Relaxed surfaces of MgPtTeO6 (P321)

Miller indices refer to the conventional cell with roughly a = 8.6 Å, c = 4.6 Å. A slab's termination, or an adsorbate's site, needn't be the most stable one. Unless it was free, the lattice is the bulk crystal's, which may come from another functional.

A (01-11) slab (9 Mg, 54 O, 9 Pt and 9 Te atoms), relaxed in r2SCAN with the first 33 atoms held:
81
Lattice="8.646 0 0 -4.323 8.7262 0 0 0 25.8102" pbc="T T F"
O 3.025 7.013 10.689
O 7.172 2.247 10.83
O -2.822 6.711 10.87
Pt 1.533 0.023 10.955
O 1.327 2.03 10.96
O 4.12 2.121 11.005
Mg 2.631 3.452 11.514
O 4.12 4.782 12.024
O 1.327 4.874 12.069
Pt 1.533 6.881 12.073
O 5.824 0.193 12.159
O -1.474 4.656 12.199
O -1.298 8.617 12.34
O 0.079 0.04 12.378
Te 4.323 1.28 12.745
Mg 7.331 1.497 12.684
O 5.687 2.583 13.213
O 2.88 2.466 13.283
O 0.146 2.683 13.38
Te 0 4.602 13.437
Pt 5.58 4.602 13.437
O 0.146 6.521 13.494
O 2.88 6.738 13.591
O -2.959 6.621 13.661
Te 4.323 7.925 14.129
Mg -1.315 7.708 14.19
O 4.402 0.439 14.496
O 7.348 0.588 14.534
O 1.501 0.286 14.715
O -1.474 4.549 14.675
Pt 1.533 2.324 14.801
O 1.327 4.331 14.805
O 4.12 4.423 14.85
O -0.451 8.658 7.226
Mg 2.782 1.481 7.969
O 4.314 2.563 8.235
O 1.217 2.864 8.198
O 7.164 2.409 8.324
O -0.619 5.962 8.325
O 1.674 6.784 8.258
Pt 1.232 4.969 8.592
O 4.38 6.458 8.578
Te 0.004 7.791 8.792
Mg 3.118 7.938 8.93
O 5.74 0.343 9.265
O 2.794 0.083 9.443
O 0.247 0.412 9.412
Te -0.033 2.307 9.571
Pt 5.603 2.334 9.573
O 2.897 4.376 9.676
O 5.73 4.324 9.812
O 0.148 4.169 9.987
Te 4.326 5.622 10.212
Mg -1.318 5.483 10.342
O 0.135 6.932 10.593
Mg 2.603 5.772 15.34
O 4.151 7.062 15.855
Pt 5.857 0.451 15.961
O 5.824 2.491 16.038
O 1.307 7.176 16.032
O -1.375 7.007 16.132
O 2.963 2.221 16.184
O 0.093 2.386 16.159
Te 4.311 3.588 16.629
Mg -1.357 3.807 16.559
O 2.951 4.915 17.145
O 5.705 4.912 17.086
O 0.069 5.024 17.216
Pt -3.005 6.92 17.2
O 7.263 0.197 17.397
O 4.545 0.142 17.5
Te 0.06 6.941 17.514
O 1.323 0.152 17.709
Te -0.076 1.505 17.806
Mg 3.031 1.332 17.996
O 4.227 2.865 18.326
O -1.184 2.809 18.437
Pt 1.472 4.43 18.486
O 1.473 2.424 18.648
O -1.54 6.924 18.59
O 1.353 6.4 18.818

A (10-10) slab (6 Mg, 36 O, 6 Pt and 6 Te atoms), relaxed in r2SCAN:
54
Lattice="4.4812 0 0 0 8.646 0 0 0 28.7672" pbc="T T F"
O 1.675 1.414 7.136
O 1.227 4.565 7.196
O 1.083 7.413 7.17
Pt 0.168 5.879 8.027
Mg 2.167 3.099 8.142
Te 2.138 0.002 8.205
O 3.518 4.425 8.937
O 3.253 7.254 8.859
O 3.342 1.37 8.998
O 1.023 5.674 9.78
O 1.117 8.461 9.799
O 1.044 2.822 9.898
Pt 4.48 1.254 10.643
Te 4.453 4.271 10.613
Mg 2.283 6.969 10.657
O 3.432 2.82 11.321
O 3.431 5.612 11.549
O 3.364 8.446 11.535
O 1.017 4.433 12.23
O 1.229 1.349 12.289
O 1.236 7.189 12.392
Mg 2.23 2.987 12.923
Te 2.297 8.637 13.152
Pt 4.478 5.832 13.271
O 3.363 1.486 13.795
O 3.247 4.381 13.989
O 3.37 7.331 14.112
O 1.111 3.008 14.655
O 1.234 0.058 14.778
O 1.118 5.809 14.972
Pt 0.003 1.509 15.496
Te 2.184 4.314 15.615
Mg 2.251 7.31 15.844
O 3.245 2.866 16.375
O 3.464 0.11 16.537
O 3.252 5.672 16.479
O 1.05 1.289 17.218
O 1.118 4.123 17.232
O 1.049 7.143 17.446
Mg 2.199 2.646 18.11
Pt 0.002 5.577 18.124
Te 0.028 8.594 18.154
O 3.437 7.145 18.87
O 3.458 1.351 18.988
O 3.364 4.138 18.968
O 0.963 0.102 19.831
O 1.139 5.693 19.769
O 1.228 2.931 19.909
Te 2.343 4.325 20.562
Mg 2.315 7.422 20.625
Pt 4.314 1.556 20.741
O 3.254 0.242 21.572
O 3.398 3.09 21.597
O 2.806 5.737 21.632

A (01-11) slab (9 Mg, 54 O, 9 Pt and 9 Te atoms), relaxed in r2SCAN with the first 27 atoms held:
81
Lattice="8.646 0 0 -4.323 8.7262 0 0 0 25.3462" pbc="T T F"
O 4.12 4.782 11.005
O 5.824 0.193 11.141
O 1.327 4.874 11.05
Pt 1.533 6.881 11.055
O -1.474 4.656 11.181
O -1.298 8.617 11.322
O 0.079 0.04 11.359
Te 4.323 1.28 11.727
Mg 7.331 1.497 11.666
O 5.687 2.583 12.194
O 2.88 2.466 12.264
O 0.146 2.683 12.361
Te 0 4.602 12.418
Pt 5.58 4.602 12.418
O 0.146 6.521 12.476
O -2.959 6.621 12.643
O 2.88 6.738 12.573
Te 4.323 7.925 13.11
Mg -1.315 7.708 13.171
O 4.402 0.439 13.478
O 7.348 0.588 13.515
O 1.501 0.286 13.696
O -1.474 4.549 13.656
Pt 1.533 2.324 13.782
O 1.327 4.331 13.786
O 4.12 4.423 13.832
Mg 2.631 5.753 14.341
O 1.061 3.102 7.071
O 1.711 6.766 7.193
O 4.297 2.063 7.298
O 7.125 2.285 7.285
O -0.637 5.934 7.321
Pt 1.148 5.012 7.629
O 4.395 6.4 7.562
Te 0.008 7.827 7.885
Mg 3.16 7.881 7.901
O 2.816 0.127 8.425
O 5.832 0.277 8.428
O 0.26 0.363 8.36
Te 0.008 2.27 8.469
Pt 5.607 2.204 8.561
O 2.869 4.363 8.656
O 5.683 4.224 8.757
O 0.125 4.119 9.01
Te 4.305 5.568 9.195
Mg -1.352 5.406 9.303
O 0.13 6.898 9.588
O 3.006 6.974 9.703
O 1.378 1.971 9.828
O 7.258 2.193 9.791
O -2.805 6.668 9.82
Pt -2.783 8.71 9.896
O 4.148 2.101 10.001
Mg 2.611 3.427 10.456
Pt 5.87 0.518 14.928
O 4.132 7.124 14.925
O 5.865 2.547 15.004
O -1.365 7.026 15.012
O 1.489 7.235 15.131
O 3.007 2.312 15.16
O 0.147 2.293 15.315
Mg -1.295 3.787 15.535
Te 4.362 3.669 15.629
O 0.137 5.127 15.865
O 5.742 4.986 16.077
O 2.931 4.972 16.22
Pt -2.956 7.016 16.304
Te -0.04 6.971 16.356
O 4.566 0.142 16.455
O 1.572 0.232 16.462
O 7.13 0.381 16.451
Mg 2.879 7.039 16.768
Mg 3.177 1.394 16.937
Te 0.055 1.404 17.053
O 4.427 2.865 17.272
Pt 1.198 4.265 17.254
O -0.574 3.354 17.562
O -1.465 6.928 17.597
O 1.767 2.533 17.698
O 1.2 6.294 17.695
O 4.471 7.147 17.755

A (10-11) slab (9 Mg, 54 O, 9 Pt and 9 Te atoms), relaxed in r2SCAN with the first 34 atoms held:
81
Lattice="8.646 0 0 4.323 8.7262 0 0 0 25.9301" pbc="T T F"
O 8.5 1.445 10.838
O 2.959 1.545 11.005
Mg 6.015 3.452 11.042
O 5.766 5.476 11.01
O 5.766 1.428 11.075
O 2.959 5.359 11.08
O 8.5 5.459 11.247
Pt 7.113 6.881 11.601
O 5.621 8.164 12.139
Mg 1.315 1.497 12.212
O 11.468 7.862 12.32
O 8.567 8.126 12.289
Te 4.323 1.341 12.375
O 10.12 3.486 12.428
O 4.526 3.272 12.456
O 7.319 3.269 12.558
Pt 3.066 4.602 12.965
Te 8.646 4.602 12.965
O 7.319 5.936 13.372
O 10.12 5.719 13.503
O 4.526 5.933 13.474
O 8.567 1.079 13.641
O 2.822 1.343 13.61
Te 4.323 7.864 13.555
Mg 9.961 7.708 13.718
O 5.621 1.041 13.791
Pt 7.113 2.324 14.329
O 8.5 3.746 14.683
O 5.766 3.729 14.92
O 2.959 3.846 14.85
Mg 6.015 5.753 14.888
O 11.605 7.66 14.925
O 5.766 7.777 14.855
O 8.5 7.76 15.092
O 5.858 3.36 7.002
O 9.95 8.174 7.088
O 7.192 7.903 7.194
Mg 5.923 1.384 7.32
O 8.416 3.132 7.388
Pt 7.038 4.51 7.853
O 5.613 5.844 8.288
Te 8.634 7.79 8.333
O 8.557 5.817 8.398
Mg 5.717 7.912 8.437
O 1.522 1.219 8.528
O 2.889 5.359 8.497
O 4.42 1.101 8.564
O 7.339 0.966 8.678
Te 8.69 2.3 9.087
Pt 3.065 2.337 9.229
O 7.402 3.694 9.587
O 10.075 3.427 9.739
O 4.585 3.58 9.662
Te 4.276 5.532 9.68
O 4.207 7.511 9.704
Mg 9.973 5.445 9.789
O 9.945 7.503 9.831
O 7.19 7.745 9.801
Pt 7.104 0.019 10.44
Pt 2.815 0.442 15.48
O 7.1 1.405 16.107
O 1.35 1.675 16.137
Mg 10.002 3.785 16.14
O 4.241 1.673 16.196
Te 4.286 3.644 16.242
O 4.585 5.599 16.33
O 7.327 5.643 16.345
O 10.052 5.803 16.27
Pt 11.706 6.875 16.738
Te 8.634 6.96 16.901
Te 8.525 1.256 17.348
O 4.55 8.094 17.318
O 7.366 8.351 17.284
O 2.903 3.767 17.441
O 10.17 7.984 17.47
Mg 5.656 1.258 17.571
O 8.696 3.218 17.626
O 5.632 3.286 17.641
Pt 7.179 4.523 17.942
O 8.387 5.971 18.538
O 7.316 1.195 18.736

A (02-21) slab (12 Mg, 72 O, 12 Pt and 12 Te atoms), relaxed in r2SCAN with the first 41 atoms held:
108
Lattice="8.646 0 0 -4.323 11.6786 0 0 0 26.1635" pbc="T T F"
O 7.172 3.082 10.884
Pt -2.79 9.976 11.235
O 0.146 5.27 11.493
O 2.88 5.507 11.513
O 5.687 5.419 11.618
Te 4.323 6.804 11.63
O 0.079 8.096 11.569
O 3.025 8.249 11.555
Mg -1.315 6.619 11.759
O -2.822 8.023 11.825
Te 0 3.439 12.071
Pt 5.58 3.439 12.071
O 1.501 10.533 12.316
Mg 7.331 0.259 12.383
Te 4.323 0.074 12.512
O 5.687 1.459 12.524
O 2.88 1.371 12.628
O 0.146 1.608 12.649
O -1.298 10.307 12.586
O 4.402 10.461 12.573
Pt 1.533 8.58 12.906
O 7.172 3.796 13.257
O 1.327 3.633 13.452
O 4.12 3.734 13.465
Mg 2.631 5.158 13.507
O 4.12 6.582 13.55
O 1.327 6.684 13.563
O -1.474 6.521 13.757
Pt 1.533 1.737 14.109
O 7.348 0.01 14.428
O 0.146 8.709 14.366
O 2.88 8.946 14.386
O 0.079 11.535 14.442
O -2.959 8.858 14.491
Te 4.323 10.243 14.503
Mg -1.315 10.058 14.632
O -2.822 11.462 14.698
Te 0 6.878 14.944
Pt 5.58 6.878 14.944
O 5.824 2.293 15.189
Mg -1.315 3.698 15.256
O 3.505 2.701 7.382
O 4.838 8.404 7.718
O -3.057 11.187 7.747
Pt 2.418 1.143 7.84
O -0.842 8.165 7.815
O -0.348 11.583 7.805
Mg -1.585 9.983 7.852
O 2.755 11.347 7.904
O 5.919 4.498 8.406
O 0.386 1.743 8.479
Pt -2.63 7.321 8.562
O 5.757 1.998 8.769
Te 4.44 3.509 8.806
O 0.179 4.728 8.776
O 3.036 4.832 8.754
Mg -1.099 3.218 8.856
Pt 5.533 0.049 9.137
Te 4.263 11.629 9.072
O 1.519 7.068 9.326
Mg 3.1 8.417 9.303
O 1.32 9.616 9.288
Te 0.022 8.26 9.636
O 4.378 6.907 9.702
O -1.303 6.79 9.817
O -1.392 9.624 9.834
O 4.423 9.817 9.817
Pt 1.535 5.119 10.019
O 7.159 0.319 10.322
O 1.295 0.158 10.497
O 4.104 0.337 10.597
Mg 2.576 1.676 10.695
O 4.104 3.136 10.661
O 1.338 3.236 10.678
O 0.098 2.233 15.373
Te 4.295 3.518 15.443
O 5.685 4.922 15.446
O 2.961 2.042 15.458
O 2.844 4.806 15.484
O 0.146 5.059 15.542
Pt 5.865 0.374 15.851
O -1.473 7.223 16.161
O 1.33 7.108 16.331
O 4.126 7.171 16.263
O 4.126 10.01 16.411
Mg 2.612 8.634 16.463
O -1.467 10.087 16.632
O 1.338 10.18 16.586
Pt 1.523 5.234 17.026
Te -0.064 2.07 17.242
O 7.288 0.636 17.259
O 4.34 3.272 17.257
O 7.37 3.413 17.341
O 4.538 0.541 17.397
Mg 2.992 1.909 17.51
O 1.269 0.76 17.691
O 1.469 3.253 17.678
Pt -3.059 10.352 17.746
Te -0.071 10.339 17.92
Te 4.307 6.998 18.151
Mg -1.21 7.11 18.208
O -2.874 8.436 18.185
O 3.055 5.522 18.279
O 0.209 5.689 18.28
O 3.084 8.324 18.466
O 0.173 8.651 18.554
O 5.731 6.07 18.824
O -1.572 10.829 19.035

A (03-31) slab (15 Mg, 90 O, 15 Pt and 15 Te atoms), relaxed in r2SCAN with the first 54 atoms held:
135
Lattice="8.646 0 0 -4.323 15.3881 0 0 0 26.4607" pbc="T T F"
O 7.348 0.986 11.215
O 4.402 0.838 11.257
Mg -1.315 4.764 11.34
O 5.687 5.969 11.254
O 0.146 6.139 11.349
O 4.12 11.194 11.306
O 1.327 11.296 11.299
O 2.88 5.903 11.373
O 1.501 0.815 11.523
O 5.824 3.372 11.537
Te 4.323 4.606 11.501
O -1.474 8.402 11.539
Mg 2.631 9.787 11.53
O -1.474 11.173 11.521
Te 4.323 14.969 11.559
O 0.146 13.435 11.71
O 2.88 13.672 11.686
Mg -1.315 14.811 11.72
O 3.025 3.2 11.844
O 0.079 3.349 11.802
O 1.327 8.278 11.76
O 4.12 8.38 11.754
O -2.959 13.606 11.805
Pt 5.856 1.564 12.481
Pt -3.066 11.745 12.62
Te 0 11.745 12.62
Pt 1.533 6.538 12.759
O 4.402 4.753 13.438
O -1.298 4.901 13.396
O 5.687 9.884 13.435
Mg -1.315 8.679 13.52
O 0.146 10.054 13.53
O 4.12 15.109 13.486
O 1.327 15.211 13.48
O 2.88 9.818 13.554
Te 0 3.495 13.739
O 1.501 4.73 13.703
O 5.824 7.287 13.717
Te 4.323 8.521 13.681
O -1.474 12.317 13.719
Mg 2.631 13.702 13.71
O -1.474 15.088 13.701
O 4.469 1.962 13.891
O 7.203 2.199 13.867
Mg 3.008 3.337 13.9
O 1.327 12.193 13.941
O 4.12 12.295 13.934
O 1.364 2.132 13.986
O 3.025 7.115 14.025
O 0.079 7.263 13.983
Pt 5.856 5.478 14.661
Pt 1.257 0.272 14.801
Te 4.323 0.272 14.801
Pt 1.533 10.453 14.94
O 7.135 2.305 7.672
O 4.761 1.581 7.869
Te -0.045 3.63 8.156
O 3.465 10.199 8.219
Pt 5.661 3.204 8.619
O -2.692 12.103 8.783
Pt 2.459 8.695 8.926
Mg 7.431 0.712 9.075
O 1.304 7.084 9.135
O 0.238 12.413 9.129
O 3.08 12.585 9.13
O 7.184 4.396 9.224
O 3.977 7.468 9.15
O 2.822 1.988 9.282
O 0.242 2.09 9.262
O -1.534 7.343 9.267
O 1.478 14.883 9.262
Te 4.149 0.602 9.372
O 1.378 4.248 9.443
Mg 2.714 5.749 9.389
O 0.453 9.433 9.426
Te 4.484 11.262 9.41
Mg -1.096 10.968 9.493
O 4.238 4.408 9.559
O 5.748 9.722 9.637
O -1.298 14.595 9.599
O 4.386 14.783 9.721
Pt 1.547 13.053 10.297
Te -0.024 7.797 10.366
Pt 5.559 7.88 10.425
Pt 1.553 2.602 10.601
O 4.38 8.711 15.63
O -1.33 8.777 15.581
O -0.216 3.585 15.662
O 5.623 3.795 15.734
O 2.867 13.709 15.699
O -2.981 13.834 15.677
O 0.15 13.982 15.731
Mg 6.898 2.26 15.817
Mg -1.343 12.637 15.78
O 2.855 0.813 15.941
O 2.867 3.634 15.941
Te 0.013 7.41 15.941
O 1.521 8.676 15.944
O -2.808 11.205 15.928
Te 4.304 12.42 15.885
O 4.441 5.921 16.043
O -1.443 6.08 15.987
O -0.207 0.839 16.122
O 5.669 0.753 16.1
Mg 3.006 7.268 16.052
O 0.105 11.17 16.098
O 1.387 6.03 16.168
O 2.948 11.022 16.191
Pt 5.872 9.415 16.899
Pt 1.223 4.145 17.005
Te 4.279 4.288 17.099
Pt 1.573 14.381 17.11
O 5.842 7.74 17.646
O 4.371 12.517 17.743
O 1.42 2.313 17.815
O -0.099 7.462 17.785
O -1.204 12.655 17.897
Te 0.172 0.764 18.004
Mg 3.24 1.077 17.951
O 4.74 2.635 18.025
Mg -1.577 6.242 18.031
Te 0.011 11.297 17.993
O 1.538 12.632 18.044
O 4.641 10.103 18.087
O 2.75 4.78 18.158
O -1.341 9.92 18.175
O 3.158 14.755 18.248
O -0.366 4.513 18.266
O 5.619 4.967 18.311
Mg 2.987 11.188 18.251
O 0.305 15.062 18.292
Pt 6.745 3.324 18.49
O -2.678 15.312 18.633
O 1.27 10.314 18.892
O 7.721 1.787 19.159

A (11-21) slab (12 Mg, 72 O, 12 Pt and 12 Te atoms), relaxed in r2SCAN with the first 44 atoms held:
108
Lattice="9.7383 0 0 -1.7761 9.575 0 0 0 26.581" pbc="T T F"
Te -0.772 6.878 10.989
Te 6.959 0.561 11.071
O 8.658 4.97 11.186
O 2.408 1.829 11.253
O 4.62 8.298 11.366
Pt 6.846 4.08 11.482
Pt 2.763 7.476 11.482
Pt 0.701 0.843 11.681
O 1.002 6.477 11.676
O 4.957 3.431 11.762
O 8.599 0.006 11.954
Mg 4.261 1.561 11.977
Mg 0.758 4.474 11.977
Mg 6.323 7.604 12.248
O 5.909 5.642 12.349
O 1.954 9.168 12.283
O 0.071 2.615 12.457
Te 4.124 4.959 12.586
O 6.114 1.084 12.742
O 8.247 7.175 12.771
O 2.47 4.036 12.928
O 3.422 6.644 13.199
O 7.317 3.526 13.382
O 1.245 0.121 13.51
O -0.049 4.833 13.839
O 3.489 1.666 13.862
O 5.58 8.173 14.023
Te 1.29 9.358 14.1
Te 9.021 3.041 14.183
O 0.982 7.449 14.297
O 4.47 4.309 14.365
O 8.458 1.203 14.478
Pt 6.601 0.38 14.594
Pt -0.83 6.56 14.594
Pt 2.763 3.323 14.792
O 3.064 8.956 14.787
O 7.019 5.911 14.873
O 0.923 2.486 15.065
Mg 6.323 4.041 15.088
Mg 2.82 6.954 15.088
Mg 0.423 0.508 15.359
O 5.792 2.073 15.395
O 7.971 8.122 15.46
O 2.133 5.094 15.568
O 1.46 8.032 7.124
O 5.177 4.628 7.218
O 3.812 9.425 7.601
O 7.412 6.253 7.684
O 1.36 3.218 7.782
O 8.029 8.942 7.898
O 6.654 2.454 7.975
Te 6.816 4.458 7.996
Te 2.973 7.763 8.121
O 8.659 3.916 8.284
O 2.497 5.824 8.259
Pt 4.819 1.544 8.374
O 2.873 0.909 8.505
Pt 0.665 4.982 8.45
O 4.655 7.037 8.636
Pt 6.654 7.917 8.605
Mg 0.148 8.652 8.557
Mg 8.44 1.914 8.803
Mg 4.176 5.085 9.036
O 3.836 3.123 9.193
O -0.131 6.697 9.174
O 7.733 0.12 9.348
Te 2.063 2.419 9.388
O 6.117 4.668 9.727
O 2.166 8.244 9.743
O 0.397 1.533 9.801
O 1.412 4.128 10.089
O 5.245 1.021 10.298
O 7.073 7.122 10.391
O 7.612 2.36 10.678
O -0.431 8.765 10.667
O 3.541 5.705 10.893
Te 6.208 7.446 15.689
O 8.177 3.561 15.84
O 2.33 0.088 15.887
O 4.588 6.41 15.929
O 5.446 9.093 16.332
O -0.377 6.038 16.439
O 3.306 2.588 16.576
O 2.033 7.352 16.936
O 5.55 4.165 16.954
O 9.478 1.084 17.105
Te 5.149 2.285 17.289
Te 1.307 5.571 17.317
O 6.481 6.828 17.499
O 4.827 0.315 17.579
O 0.794 3.686 17.609
Pt 8.685 2.896 17.712
Pt 1.19 9.045 17.744
Pt 4.702 5.894 17.83
O 6.944 1.824 17.952
O 2.951 5.006 18.214
Mg 8.345 6.374 18.176
O -0.691 8.38 18.152
Mg 4.9 9.255 18.312
Mg 2.53 2.966 18.412
O 7.944 4.445 18.468
Te 0.19 0.407 18.788
O 2.092 0.974 18.791
O 4.395 2.632 18.933
O 0.455 6.073 18.876
O 4.257 7.366 18.855
O 6.692 9.031 19.342
O -0.35 2.133 19.454
